Relaxed structures from a DFT study of Cu on Ga's site in Ga2O3 (C2/m)

They can include metastable forms and reference structures, such as a clean host or a free molecule. Learned potentials proposed many of the starting structures, and made any amorphous part.

A periodic cell (CuGa67O102, charge +1, net moment 3 μB), relaxed in HSE06:
170
Lattice="-3.3664 -4.563 -11.2802 -1.3865 -12.168 5.6401 -10.8923 6.084 -5.6401" pbc="T T T"
Ga -13.564 1.52 -15.264
O -13.1 -4.566 -13.482
O -13.1 -1.52 -13.489
O -13.103 1.523 -13.489
Ga -10.205 -3.046 -12.945
Ga -10.201 -0.015 -12.944
O -9.212 -1.528 -12.655
O -9.22 -4.565 -12.65
Ga -13.442 -6.084 -12.323
Ga -13.434 -3.042 -12.328
Ga -13.437 -0.002 -12.33
O -11.547 -6.091 -11.632
O -5.412 -4.568 -11.648
O -11.546 -3.046 -11.643
O -11.547 0.004 -11.648
O -13.602 -7.609 -10.907
O -7.468 -6.089 -10.912
O -13.592 -4.572 -10.908
O -7.464 -3.046 -10.92
O -13.593 -1.521 -10.918
Ga -11.701 -10.649 -10.241
Ga -11.713 -7.606 -10.248
Ga -5.572 -6.084 -10.241
Ga -11.703 -4.562 -10.235
Ga -5.577 -3.044 -10.233
Ga -11.708 -1.525 -10.234
Ga -11.714 1.511 -10.235
O -9.813 -7.608 -9.852
O -3.654 -6.084 -9.928
O -9.792 -4.574 -9.897
O -9.796 -1.527 -9.912
O -9.79 1.518 -9.928
Ga -8.801 -9.12 -9.608
Ga -8.804 -6.095 -9.608
Ga -8.806 -3.048 -9.622
Ga -8.807 -0.01 -9.624
O -12.047 -12.162 -9.08
O -12.031 -9.114 -9.062
O -5.91 -7.605 -9.086
O -12.03 -6.1 -9.057
O -5.917 -4.569 -9.077
O -12.044 -3.047 -9.072
O -5.918 -1.522 -9.079
O -12.044 0.001 -9.076
O -11.995 3.058 -9.09
O -8.351 -12.166 -7.847
O -8.368 -9.111 -7.82
O -8.37 -6.101 -7.819
O -8.354 -3.047 -7.844
O -8.354 0.003 -7.849
Ga -5.452 -13.686 -7.295
Ga -5.444 -10.647 -7.3
Ga -11.644 -9.184 -7.292
Ga -5.436 -7.607 -7.323
Ga -11.645 -6.029 -7.288
Ga -5.457 -4.568 -7.303
Ga -11.59 -3.029 -7.296
Ga -5.47 -1.522 -7.303
Ga -11.592 0.004 -7.297
Ga -11.589 3.045 -7.297
O -10.59 4.567 -7.053
O -4.46 -12.169 -7.007
O -10.605 -10.652 -7.004
O -4.456 -9.126 -7.01
O -4.46 -6.084 -7.015
O -10.608 -4.56 -6.997
O -4.48 -3.042 -7.012
O -10.602 -1.515 -7.008
O -10.603 1.524 -7.016
O -10.651 -7.607 -6.818
Ga -8.684 -13.693 -6.691
Ga -8.677 -10.653 -6.687
Ga -8.682 -4.56 -6.684
Ga -2.58 -3.048 -6.694
Ga -8.69 -1.519 -6.687
Ga -8.694 1.522 -6.691
Cu -8.63 -7.607 -6.599
O -6.799 -13.69 -6.004
O -6.787 -10.648 -6.003
O -12.964 -9.123 -6.006
O -6.776 -7.606 -6.007
O -12.965 -6.088 -6.002
O -6.794 -4.566 -6
O -6.807 -1.521 -6.002
O -6.81 1.533 -6.013
O -8.849 -12.163 -5.281
O -8.815 -9.131 -5.278
O -8.818 -6.081 -5.274
O -2.711 -4.557 -5.273
O -8.854 -3.05 -5.274
O -2.743 -1.521 -5.273
O -8.854 0.002 -5.277
O -8.853 3.05 -5.289
Ga -6.958 -12.171 -4.596
Ga -6.93 -9.138 -4.585
Ga -13.167 -7.605 -4.621
Ga -6.933 -6.074 -4.581
Ga -6.967 -3.041 -4.592
Ga -6.973 0.002 -4.592
Ga -6.96 3.043 -4.598
O -11.121 -7.605 -4.52
O -5.049 -15.213 -4.27
O -5.046 -12.168 -4.265
O -5.029 -9.126 -4.27
O -5.032 -6.088 -4.271
O -11.18 -4.561 -4.281
O -5.057 -3.048 -4.264
O -11.187 -1.517 -4.267
O -5.061 0.008 -4.272
O -11.183 1.523 -4.271
Ga -4.064 -13.691 -3.978
Ga -4.049 -10.652 -3.979
Ga -10.164 -9.157 -4.001
Ga -4.039 -7.606 -3.978
Ga -10.166 -6.053 -3.997
Ga -4.055 -4.56 -3.978
Ga -10.198 -3.033 -3.976
Ga -4.091 -1.518 -3.973
Ga -10.196 0.002 -3.977
Ga -10.193 3.042 -3.984
O -7.303 -10.646 -3.436
O -7.283 -7.607 -3.443
O -7.302 -4.565 -3.428
O -7.301 -1.522 -3.431
O -7.304 1.526 -3.439
O -3.611 -13.69 -2.199
O -3.594 -10.651 -2.202
O -9.762 -9.108 -2.23
O -3.591 -7.605 -2.202
O -9.762 -6.098 -2.225
O -3.595 -4.559 -2.203
O -9.739 -3.046 -2.2
O -3.603 -1.521 -2.207
O -3.593 1.516 -2.21
Ga -6.847 -10.643 -1.66
Ga -6.829 -7.606 -1.664
Ga -6.834 -4.564 -1.654
Ga -6.84 -1.522 -1.657
O -5.868 -12.168 -1.372
O -5.847 -9.129 -1.374
O -5.846 -6.084 -1.369
O -11.992 -4.562 -1.371
O -5.856 -3.042 -1.348
Ga -3.968 -12.163 -1.052
Ga -3.934 -9.125 -1.046
Ga -10.074 -7.604 -1.037
Ga -3.933 -6.083 -1.045
Ga -10.083 -4.563 -1.045
Ga -3.937 -3.041 -1.043
Ga -3.94 0 -1.046
O -2.044 -9.131 -0.361
O -8.183 -7.6 -0.374
O -2.045 -6.081 -0.362
O -8.186 -4.569 -0.361
O -2.043 -3.039 -0.371
O -4.102 -10.652 0.369
O -4.095 -7.606 0.364
O -10.233 -6.078 0.36
O -4.099 -4.559 0.37
Ga -2.204 -4.565 1.042
Ga -2.213 -10.637 1.05
Ga -2.209 -7.601 1.051
O -6.434 -9.121 1.366
O -6.425 -6.077 1.379
Ga -5.453 -10.644 1.659
Ga -5.441 -7.604 1.657
O -2.491 -12.184 2.193
O -2.541 -9.126 2.208
O -2.548 -6.08 2.208
Ga -2.086 -12.166 3.985

A periodic cell (CuGa67O102, net moment 2 μB), relaxed in HSE06:
170
Lattice="-3.3664 -4.563 -11.2802 -1.3865 -12.168 5.6401 -10.8923 6.084 -5.6401" pbc="T T T"
Ga -13.563 1.52 -15.261
O -13.109 -4.562 -13.484
O -13.106 -1.522 -13.485
O -13.109 1.518 -13.485
Ga -10.205 -3.04 -12.94
Ga -10.204 0.002 -12.94
O -9.217 -1.519 -12.65
O -9.218 -4.562 -12.648
Ga -13.442 -6.084 -12.326
Ga -13.446 -3.041 -12.326
Ga -13.446 -0.002 -12.326
O -11.552 -6.083 -11.644
O -5.412 -4.564 -11.645
O -11.55 -3.043 -11.644
O -11.551 -0.001 -11.645
O -13.604 -7.605 -10.916
O -7.467 -6.085 -10.912
O -13.604 -4.561 -10.916
O -7.464 -3.042 -10.915
O -13.603 -1.521 -10.916
Ga -11.711 -10.645 -10.233
Ga -11.715 -7.605 -10.231
Ga -5.574 -6.083 -10.237
Ga -11.711 -4.564 -10.234
Ga -5.573 -3.042 -10.234
Ga -11.711 -1.522 -10.235
Ga -11.711 1.52 -10.237
O -9.8 -7.605 -9.913
O -3.659 -6.084 -9.912
O -9.794 -4.57 -9.901
O -9.796 -1.524 -9.909
O -9.795 1.519 -9.911
Ga -8.808 -9.117 -9.607
Ga -8.808 -6.094 -9.607
Ga -8.808 -3.046 -9.618
Ga -8.809 -0.003 -9.619
O -12.047 -12.167 -9.076
O -12.05 -9.126 -9.074
O -5.91 -7.605 -9.084
O -12.05 -6.083 -9.075
O -5.91 -4.563 -9.075
O -12.047 -3.043 -9.076
O -5.908 -1.521 -9.075
O -12.047 -0.001 -9.076
O -12.046 3.041 -9.078
O -8.349 -12.164 -7.843
O -8.331 -9.122 -7.833
O -8.331 -6.089 -7.833
O -8.35 -3.046 -7.843
O -8.352 -0.002 -7.844
Ga -5.452 -13.689 -7.3
Ga -5.453 -10.646 -7.3
Ga -11.58 -9.123 -7.3
Ga -5.468 -7.605 -7.309
Ga -11.579 -6.087 -7.301
Ga -5.453 -4.564 -7.299
Ga -11.59 -3.043 -7.3
Ga -5.451 -1.522 -7.299
Ga -11.591 -0.001 -7.3
Ga -11.592 3.041 -7.302
O -4.465 -12.168 -7.01
O -10.6 -10.648 -7.01
O -4.471 -9.122 -7.011
O -10.591 -7.605 -7.024
O -4.471 -6.089 -7.011
O -10.6 -4.562 -7.01
O -4.464 -3.043 -7.01
O -10.603 -1.522 -7.01
O -10.603 1.521 -7.011
O -10.604 4.562 -7.012
Ga -8.688 -13.687 -6.686
Ga -8.687 -10.642 -6.682
Ga -8.687 -4.568 -6.682
Ga -2.548 -3.043 -6.688
Ga -8.688 -1.523 -6.685
Ga -8.689 1.52 -6.686
Cu -8.685 -7.605 -6.633
O -6.797 -13.69 -6.004
O -6.795 -10.649 -6
O -12.933 -9.126 -6.008
O -6.802 -7.605 -5.998
O -12.933 -6.085 -6.007
O -6.794 -4.561 -6
O -6.797 -1.521 -6.004
O -6.797 1.522 -6.004
O -8.85 -12.167 -5.275
O -8.847 -9.133 -5.275
O -8.847 -6.078 -5.275
O -2.711 -4.564 -5.276
O -8.849 -3.043 -5.274
O -2.71 -1.521 -5.276
O -8.85 0 -5.275
O -8.85 3.042 -5.276
Ga -6.958 -12.168 -4.594
Ga -6.957 -9.127 -4.593
Ga -13.099 -7.606 -4.598
Ga -6.957 -6.082 -4.592
Ga -6.958 -3.041 -4.593
Ga -6.959 0 -4.593
Ga -6.958 3.043 -4.593
O -5.045 -15.211 -4.27
O -5.044 -12.168 -4.269
O -5.044 -9.125 -4.27
O -11.183 -7.606 -4.275
O -5.043 -6.084 -4.269
O -11.182 -4.564 -4.271
O -5.043 -3.041 -4.268
O -11.183 -1.522 -4.27
O -5.043 0.001 -4.269
O -11.184 1.52 -4.271
Ga -4.057 -13.69 -3.98
Ga -4.056 -10.647 -3.98
Ga -10.199 -9.126 -3.98
Ga -4.054 -7.605 -3.979
Ga -10.199 -6.087 -3.98
Ga -4.056 -4.562 -3.979
Ga -10.195 -3.042 -3.979
Ga -4.055 -1.52 -3.979
Ga -10.196 0 -3.98
Ga -10.197 3.042 -3.98
O -7.297 -10.646 -3.435
O -7.296 -7.605 -3.435
O -7.297 -4.563 -3.434
O -7.295 -1.52 -3.434
O -7.294 1.522 -3.435
O -3.601 -13.69 -2.205
O -3.6 -10.646 -2.205
O -9.739 -9.126 -2.205
O -3.6 -7.604 -2.203
O -9.74 -6.085 -2.205
O -3.601 -4.563 -2.203
O -9.74 -3.042 -2.204
O -3.601 -1.52 -2.203
O -3.6 1.522 -2.204
Ga -6.838 -10.648 -1.659
Ga -6.839 -7.606 -1.66
Ga -6.839 -4.563 -1.658
Ga -6.839 -1.52 -1.658
O -5.85 -12.168 -1.37
O -5.851 -9.126 -1.37
O -5.852 -6.085 -1.368
O -11.991 -4.564 -1.371
O -5.852 -3.042 -1.371
Ga -3.933 -12.168 -1.048
Ga -3.936 -9.126 -1.046
Ga -10.076 -7.605 -1.044
Ga -3.938 -6.083 -1.043
Ga -10.076 -4.564 -1.046
Ga -3.938 -3.042 -1.043
Ga -3.938 0.001 -1.044
O -2.044 -9.126 -0.365
O -8.183 -7.604 -0.363
O -2.045 -6.084 -0.365
O -8.185 -4.564 -0.364
O -2.046 -3.042 -0.367
O -4.096 -10.648 0.364
O -4.097 -7.605 0.365
O -10.237 -6.085 0.364
O -4.1 -4.562 0.368
Ga -2.205 -10.648 1.044
Ga -2.206 -7.606 1.046
Ga -2.207 -4.564 1.043
O -6.429 -9.123 1.371
O -6.428 -6.077 1.378
Ga -5.442 -10.645 1.66
Ga -5.442 -7.601 1.662
O -2.54 -12.169 2.203
O -2.541 -9.127 2.204
O -2.544 -6.085 2.204
Ga -2.087 -12.169 3.979

A periodic cell (CuGa67O102, charge -1, net moment 1 μB), relaxed in HSE06:
170
Lattice="-3.3664 -4.563 -11.2802 -1.3865 -12.168 5.6401 -10.8923 6.084 -5.6401" pbc="T T T"
Ga -13.562 1.517 -15.26
O -13.113 -4.563 -13.486
O -13.113 -1.524 -13.484
O -13.11 1.513 -13.484
Ga -10.214 -3.045 -12.937
Ga -10.214 -0.002 -12.936
O -9.216 -4.561 -12.66
O -9.229 -1.526 -12.647
Ga -13.441 -6.088 -12.329
Ga -13.462 -3.042 -12.327
Ga -13.462 -0.006 -12.326
O -11.552 -6.083 -11.651
O -5.405 -4.561 -11.651
O -11.567 -3.04 -11.65
O -11.566 -0.007 -11.645
O -13.592 -7.607 -10.921
O -7.46 -6.078 -10.929
O -13.613 -4.561 -10.918
O -7.465 -3.049 -10.91
O -13.62 -1.522 -10.916
Ga -11.711 -10.648 -10.231
Ga -11.694 -7.604 -10.228
Ga -5.575 -6.082 -10.233
Ga -11.72 -4.559 -10.237
Ga -5.56 -3.037 -10.24
Ga -11.724 -1.52 -10.237
Ga -11.721 1.517 -10.236
O -9.78 -7.599 -9.906
O -3.655 -6.087 -9.918
O -9.813 -4.55 -9.942
O -9.811 -1.522 -9.909
O -9.823 1.505 -9.893
Ga -8.801 -9.132 -9.595
Ga -8.801 -6.061 -9.611
Ga -8.816 -3.043 -9.614
Ga -8.813 -0.005 -9.621
O -12.054 -12.172 -9.074
O -12.048 -9.128 -9.077
O -5.904 -7.605 -9.083
O -12.052 -6.079 -9.081
O -5.87 -4.551 -9.088
O -12.064 -3.038 -9.077
O -5.891 -1.525 -9.071
O -12.07 -0.002 -9.076
O -12.049 3.045 -9.078
O -8.286 -9.228 -7.869
O -8.248 -5.937 -7.907
O -8.359 -12.189 -7.832
O -8.355 -3.008 -7.844
O -8.359 0.008 -7.843
Ga -5.45 -13.691 -7.299
Ga -5.462 -10.651 -7.299
Ga -11.568 -9.117 -7.3
Ga -5.499 -7.607 -7.292
Ga -11.567 -6.089 -7.306
Ga -5.46 -4.563 -7.304
Ga -11.594 -3.039 -7.304
Ga -5.442 -1.523 -7.296
Ga -11.6 0.003 -7.305
Ga -11.594 3.043 -7.303
O -4.46 -12.171 -7.016
O -10.614 -10.657 -7.005
O -4.481 -9.122 -7.017
O -10.59 -7.603 -7.045
O -4.481 -6.092 -7.016
O -10.606 -4.552 -7.018
O -4.455 -3.045 -7.012
O -10.612 -1.514 -7.013
O -10.611 1.52 -7.008
O -10.605 4.562 -7.011
Ga -8.696 -13.693 -6.671
Ga -8.687 -10.64 -6.672
Cu -8.669 -7.6 -6.702
Ga -8.676 -4.564 -6.697
Ga -2.543 -3.045 -6.687
Ga -8.691 -1.513 -6.682
Ga -8.693 1.522 -6.681
O -6.789 -13.704 -6.001
O -6.776 -10.688 -5.987
O -12.932 -9.13 -6.007
O -6.808 -7.61 -5.98
O -12.927 -6.082 -6.009
O -6.775 -4.524 -5.991
O -6.789 -1.503 -6.003
O -6.793 1.521 -5.998
O -8.85 -12.21 -5.264
O -2.719 -4.564 -5.276
O -8.846 -3.011 -5.277
O -2.699 -1.52 -5.277
O -8.852 0.007 -5.274
O -8.853 3.038 -5.269
O -8.838 -9.287 -5.197
O -8.838 -5.972 -5.24
Ga -6.952 -12.17 -4.59
Ga -6.991 -9.133 -4.592
Ga -13.08 -7.608 -4.602
Ga -6.987 -6.085 -4.603
Ga -6.954 -3.041 -4.598
Ga -6.953 0 -4.595
Ga -6.96 3.041 -4.591
O -5.027 -15.208 -4.275
O -5.03 -12.178 -4.266
O -5.058 -9.126 -4.263
O -11.166 -7.611 -4.274
O -5.058 -6.081 -4.267
O -11.192 -4.56 -4.263
O -5.036 -3.029 -4.268
O -11.183 -1.527 -4.274
O -5.037 0.005 -4.265
O -11.186 1.517 -4.275
Ga -4.038 -13.692 -3.98
Ga -4.068 -10.644 -3.979
Ga -10.195 -9.149 -3.976
Ga -4.076 -7.604 -3.979
Ga -10.183 -6.079 -3.989
Ga -4.07 -4.562 -3.981
Ga -10.189 -3.046 -3.988
Ga -4.043 -1.514 -3.981
Ga -10.202 -0.004 -3.982
Ga -10.202 3.038 -3.979
O -7.257 -10.669 -3.411
O -7.315 -7.606 -3.425
O -7.274 -4.548 -3.425
O -7.291 -1.516 -3.436
O -7.298 1.519 -3.434
O -3.588 -13.693 -2.204
O -3.604 -10.644 -2.202
O -9.753 -9.129 -2.192
O -3.608 -7.603 -2.203
O -9.746 -6.085 -2.202
O -3.605 -4.561 -2.207
O -9.737 -3.043 -2.21
O -3.591 -1.519 -2.207
O -3.599 1.52 -2.198
Ga -6.842 -7.606 -1.659
Ga -6.829 -4.56 -1.654
Ga -6.836 -1.52 -1.661
Ga -6.823 -10.654 -1.643
O -5.835 -12.175 -1.352
O -5.85 -9.123 -1.355
O -5.851 -6.087 -1.369
O -11.985 -4.564 -1.372
O -5.846 -3.036 -1.365
Ga -3.921 -12.17 -1.046
Ga -3.938 -9.122 -1.042
Ga -10.076 -7.605 -1.046
Ga -3.94 -6.08 -1.041
Ga -10.069 -4.563 -1.048
Ga -3.934 -3.039 -1.042
Ga -3.934 -0.002 -1.041
O -2.048 -9.122 -0.366
O -8.188 -7.61 -0.362
O -2.05 -6.085 -0.368
O -8.18 -4.562 -0.365
O -2.044 -3.043 -0.367
O -4.093 -10.646 0.37
O -4.1 -7.605 0.373
O -10.234 -6.087 0.366
O -4.099 -4.564 0.36
Ga -2.202 -10.649 1.045
Ga -2.206 -7.61 1.045
Ga -2.213 -4.565 1.049
O -6.431 -9.125 1.376
O -6.437 -6.087 1.355
Ga -5.438 -10.641 1.667
Ga -5.445 -7.599 1.676
O -2.536 -12.173 2.2
O -2.545 -9.129 2.206
O -2.523 -6.094 2.199
Ga -2.081 -12.168 3.976

A periodic cell (CuGa67O102, charge +1, net moment 3 μB), relaxed in DD-r2SCAN (26.5% exact exchange):
170
Lattice="-3.3153 -4.5262 -11.2031 -1.3831 -12.0698 5.6015 -10.7797 6.0349 -5.6015" pbc="T T T"
Ga -13.397 1.508 -15.155
O -12.941 -4.529 -13.39
O -12.94 -1.507 -13.394
O -12.934 1.516 -13.392
Ga -10.086 -3.026 -12.856
Ga -10.083 -0.026 -12.855
O -9.104 -4.532 -12.563
O -9.095 -1.522 -12.567
Ga -13.291 -6.035 -12.241
Ga -13.281 -3.017 -12.243
Ga -13.281 0 -12.243
O -11.411 -6.043 -11.553
O -5.337 -4.531 -11.558
O -11.409 -3.022 -11.559
O -11.41 0.002 -11.561
O -13.457 -7.547 -10.841
O -7.379 -6.042 -10.836
O -13.445 -4.532 -10.84
O -7.374 -3.021 -10.845
O -13.445 -1.509 -10.845
Ga -11.572 -10.57 -10.182
Ga -11.586 -7.545 -10.193
Ga -5.499 -6.034 -10.167
Ga -11.572 -4.52 -10.176
Ga -5.505 -3.021 -10.16
Ga -11.578 -1.511 -10.162
Ga -11.584 1.498 -10.155
O -9.682 1.509 -9.854
O -9.711 -7.546 -9.756
O -3.6 -6.034 -9.847
O -9.682 -4.537 -9.823
O -9.684 -1.512 -9.838
Ga -8.699 -3.021 -9.553
Ga -8.699 -0.004 -9.554
Ga -8.692 -9.047 -9.538
Ga -8.694 -6.044 -9.538
O -11.92 -12.066 -9.016
O -11.921 -9.045 -9.017
O -5.844 -7.542 -9.017
O -11.92 -6.048 -9.013
O -5.852 -4.532 -9.01
O -11.918 -3.022 -9.009
O -5.852 -1.51 -9.014
O -11.922 -0.001 -9.008
O -11.886 3.026 -9.019
O -8.251 -12.065 -7.79
O -8.263 -9.033 -7.763
O -8.266 -6.056 -7.762
O -8.253 -3.024 -7.787
O -8.248 0.002 -7.793
Ga -11.562 -9.148 -7.266
Ga -5.368 -7.543 -7.269
Ga -11.564 -5.942 -7.262
Ga -5.406 -1.51 -7.252
Ga -5.39 -13.574 -7.243
Ga -5.384 -10.559 -7.247
Ga -5.394 -4.531 -7.249
Ga -11.47 -2.994 -7.246
Ga -11.473 0.007 -7.244
Ga -11.47 3.02 -7.244
O -4.403 -12.068 -6.96
O -10.492 -10.57 -6.963
O -4.397 -9.052 -6.961
O -4.396 -6.032 -6.966
O -10.495 -4.52 -6.957
O -4.418 -3.018 -6.963
O -10.482 -1.498 -6.959
O -10.485 1.513 -6.966
O -10.479 4.53 -6.996
O -10.518 -7.545 -6.896
Ga -8.584 -13.582 -6.641
Ga -8.583 -10.564 -6.635
Cu -8.513 -7.545 -6.554
Ga -8.587 -4.526 -6.633
Ga -2.538 -3.019 -6.636
Ga -8.59 -1.507 -6.639
Ga -8.593 1.511 -6.645
O -6.719 -13.578 -5.956
O -6.71 -10.558 -5.954
O -12.818 -9.049 -5.959
O -6.693 -7.544 -5.961
O -12.82 -6.04 -5.956
O -6.715 -4.532 -5.953
O -6.725 -1.511 -5.956
O -6.726 1.518 -5.965
O -8.757 3.024 -5.253
O -8.757 -12.061 -5.246
O -8.734 -9.045 -5.249
O -8.736 -6.044 -5.246
O -2.673 -4.521 -5.239
O -8.76 -3.029 -5.241
O -2.69 -1.509 -5.236
O -8.758 0 -5.243
Ga -6.883 -12.073 -4.562
Ga -12.993 -7.543 -4.568
Ga -6.888 -3.017 -4.561
Ga -6.893 0 -4.561
Ga -6.884 3.016 -4.566
Ga -6.86 -9.066 -4.549
O -11.024 -7.544 -4.461
Ga -6.863 -6.026 -4.547
O -4.992 -15.091 -4.233
O -4.989 -12.07 -4.23
O -4.974 -9.055 -4.234
O -4.977 -6.039 -4.237
O -11.069 -4.528 -4.248
O -4.995 -3.022 -4.229
O -11.072 -1.507 -4.233
O -4.998 0.004 -4.238
O -11.068 1.51 -4.235
Ga -10.078 -9.059 -3.969
Ga -10.081 -6.029 -3.967
Ga -10.08 3.017 -3.954
Ga -4.008 -13.581 -3.948
Ga -3.993 -10.567 -3.949
Ga -3.987 -7.546 -3.948
Ga -4.001 -4.525 -3.947
Ga -10.088 -3.015 -3.949
Ga -4.023 -1.507 -3.944
Ga -10.083 0.001 -3.949
O -7.233 -10.562 -3.41
O -7.213 -7.546 -3.417
O -7.228 -4.528 -3.405
O -7.228 -1.512 -3.408
O -7.231 1.511 -3.413
O -3.555 -13.58 -2.183
O -3.535 -10.571 -2.184
O -9.651 -9.038 -2.21
O -3.541 -7.546 -2.185
O -9.652 -6.046 -2.208
O -3.548 -4.524 -2.184
O -9.633 -3.021 -2.186
O -3.553 -1.51 -2.186
O -3.544 1.505 -2.191
Ga -6.762 -7.548 -1.652
Ga -6.779 -10.56 -1.647
Ga -6.766 -4.529 -1.645
Ga -6.771 -1.513 -1.649
O -5.802 -12.072 -1.363
O -5.782 -9.059 -1.367
O -5.783 -6.038 -1.361
O -11.873 -4.524 -1.362
O -5.794 -3.02 -1.331
Ga -3.923 -12.071 -1.033
Ga -3.888 -9.054 -1.036
Ga -9.974 -7.544 -1.034
Ga -3.889 -6.036 -1.035
Ga -9.982 -4.529 -1.043
Ga -3.892 -3.017 -1.032
Ga -3.895 0 -1.035
O -2.018 -9.056 -0.353
O -8.097 -7.54 -0.367
O -2.02 -6.031 -0.352
O -8.101 -4.531 -0.357
O -2.018 -3.015 -0.358
O -4.06 -10.567 0.364
O -4.057 -7.544 0.36
O -10.136 -6.032 0.354
O -4.061 -4.521 0.368
Ga -2.188 -7.538 1.047
Ga -2.183 -4.526 1.039
Ga -2.193 -10.549 1.052
O -6.373 -9.048 1.362
O -6.367 -6.026 1.376
Ga -5.385 -7.542 1.649
Ga -5.394 -10.559 1.652
O -2.491 -12.079 2.186
O -2.529 -9.049 2.197
O -2.534 -6.029 2.197
Ga -2.077 -12.067 3.961

A periodic cell (CuGa67O102, net moment 2 μB), relaxed in DD-r2SCAN (26.5% exact exchange):
170
Lattice="-3.3153 -4.5262 -11.2031 -1.3831 -12.0698 5.6015 -10.7797 6.0349 -5.6015" pbc="T T T"
Ga -13.403 1.508 -15.156
O -12.953 -4.525 -13.392
O -12.95 -1.51 -13.393
O -12.953 1.506 -13.393
Ga -10.09 -3.015 -12.851
Ga -10.09 0.002 -12.852
O -9.107 -4.525 -12.564
O -9.105 -1.507 -12.566
Ga -13.292 -6.034 -12.241
Ga -13.295 -3.017 -12.241
Ga -13.295 -0.002 -12.241
O -11.42 -6.034 -11.56
O -5.338 -4.527 -11.561
O -11.418 -3.018 -11.56
O -11.418 0 -11.562
O -13.459 -7.543 -10.844
O -7.379 -6.036 -10.84
O -13.459 -4.525 -10.845
O -7.376 -3.017 -10.844
O -13.457 -1.509 -10.845
Ga -11.583 -10.559 -10.163
Ga -11.587 -7.543 -10.161
Ga -5.504 -6.034 -10.167
Ga -11.583 -4.528 -10.164
Ga -5.504 -3.017 -10.164
Ga -11.583 -1.51 -10.165
Ga -11.583 1.507 -10.167
O -9.692 -7.544 -9.843
O -3.608 -6.035 -9.841
O -9.686 -4.534 -9.83
O -9.687 -1.512 -9.838
O -9.687 1.508 -9.841
Ga -8.703 -3.022 -9.552
Ga -8.703 -0.002 -9.553
Ga -8.702 -9.042 -9.539
Ga -8.702 -6.045 -9.539
O -11.925 -12.068 -9.013
O -11.928 -9.052 -9.011
O -5.846 -7.544 -9.021
O -11.927 -6.034 -9.011
O -5.846 -4.527 -9.012
O -11.925 -3.018 -9.013
O -5.845 -1.508 -9.012
O -11.924 -0.001 -9.014
O -11.925 3.016 -9.016
O -8.248 -12.065 -7.79
O -8.236 -9.041 -7.777
O -8.236 -6.046 -7.777
O -8.248 -3.023 -7.789
O -8.251 -0.002 -7.79
Ga -5.392 -13.579 -7.25
Ga -5.408 -7.544 -7.258
Ga -11.461 -6.038 -7.25
Ga -11.472 -3.019 -7.25
Ga -11.473 -0.001 -7.251
Ga -11.474 3.017 -7.252
Ga -5.393 -10.56 -7.25
Ga -11.461 -9.049 -7.25
Ga -5.392 -4.528 -7.249
Ga -5.391 -1.51 -7.249
O -4.408 -12.069 -6.965
O -10.485 -10.561 -6.964
O -4.413 -9.048 -6.965
O -10.474 -7.543 -6.976
O -4.413 -6.04 -6.965
O -10.484 -4.525 -6.964
O -4.407 -3.019 -6.964
O -10.487 -1.51 -6.964
O -10.488 1.508 -6.966
O -10.489 4.526 -6.967
Ga -8.592 -13.576 -6.64
Ga -8.591 -10.555 -6.637
Cu -8.589 -7.544 -6.587
Ga -8.591 -4.533 -6.637
Ga -2.509 -3.019 -6.642
Ga -8.592 -1.512 -6.639
Ga -8.593 1.508 -6.639
O -6.72 -13.579 -5.959
O -6.718 -10.561 -5.956
O -12.797 -9.053 -5.963
O -6.726 -7.544 -5.956
O -12.797 -6.036 -5.963
O -6.717 -4.526 -5.955
O -6.719 -1.509 -5.959
O -6.72 1.509 -5.959
O -8.759 -12.068 -5.242
O -8.757 -9.052 -5.244
O -8.757 -6.035 -5.244
O -2.678 -4.527 -5.244
O -8.758 -3.02 -5.242
O -2.677 -1.509 -5.244
O -8.759 0 -5.242
O -8.759 3.018 -5.243
Ga -6.886 -12.069 -4.563
Ga -6.884 -9.053 -4.562
Ga -12.968 -7.545 -4.567
Ga -6.884 -6.034 -4.562
Ga -6.885 -3.017 -4.562
Ga -6.886 0 -4.562
Ga -6.885 3.019 -4.562
O -4.992 -15.088 -4.238
O -4.991 -12.069 -4.237
O -4.99 -9.051 -4.238
O -11.073 -7.545 -4.242
O -4.99 -6.035 -4.238
O -11.07 -4.528 -4.239
O -4.99 -3.017 -4.236
O -11.072 -1.509 -4.238
O -4.99 0.001 -4.237
O -11.073 1.508 -4.239
Ga -4.007 -13.579 -3.953
Ga -4.006 -10.561 -3.952
Ga -10.09 -9.051 -3.952
Ga -4.003 -7.543 -3.951
Ga -10.09 -6.038 -3.952
Ga -4.005 -4.526 -3.951
Ga -10.086 -3.018 -3.952
Ga -4.005 -1.508 -3.951
Ga -10.087 0 -3.952
Ga -10.088 3.017 -3.952
O -7.231 -10.559 -3.411
O -7.228 -7.543 -3.411
O -7.23 -4.527 -3.41
O -7.227 -1.508 -3.41
O -7.227 1.51 -3.411
O -3.555 -13.579 -2.19
O -3.554 -10.56 -2.19
O -9.634 -9.052 -2.19
O -3.553 -7.543 -2.188
O -9.635 -6.036 -2.191
O -3.555 -4.526 -2.188
O -9.635 -3.018 -2.189
O -3.555 -1.508 -2.188
O -3.553 1.51 -2.189
Ga -6.775 -10.562 -1.648
Ga -6.775 -7.544 -1.649
Ga -6.776 -4.526 -1.647
Ga -6.775 -1.508 -1.647
O -5.789 -12.07 -1.364
O -5.79 -9.053 -1.363
O -5.791 -6.035 -1.361
O -11.872 -4.527 -1.364
O -5.791 -3.017 -1.364
Ga -3.892 -12.07 -1.04
Ga -3.894 -9.052 -1.038
Ga -9.976 -7.544 -1.036
Ga -3.896 -6.034 -1.035
Ga -9.976 -4.527 -1.038
Ga -3.897 -3.017 -1.035
Ga -3.897 0.001 -1.036
O -2.02 -9.053 -0.358
O -8.102 -7.543 -0.357
O -2.021 -6.035 -0.358
O -8.104 -4.527 -0.357
O -2.022 -3.018 -0.361
O -4.06 -10.562 0.358
O -4.061 -7.544 0.359
O -10.143 -6.035 0.358
O -4.064 -4.526 0.363
Ga -2.187 -10.562 1.037
Ga -2.188 -7.544 1.039
Ga -2.189 -4.527 1.036
O -6.372 -9.049 1.364
O -6.37 -6.028 1.373
Ga -5.388 -10.559 1.649
Ga -5.388 -7.539 1.651
O -2.528 -12.071 2.188
O -2.528 -9.054 2.19
O -2.531 -6.035 2.19
Ga -2.078 -12.07 3.952
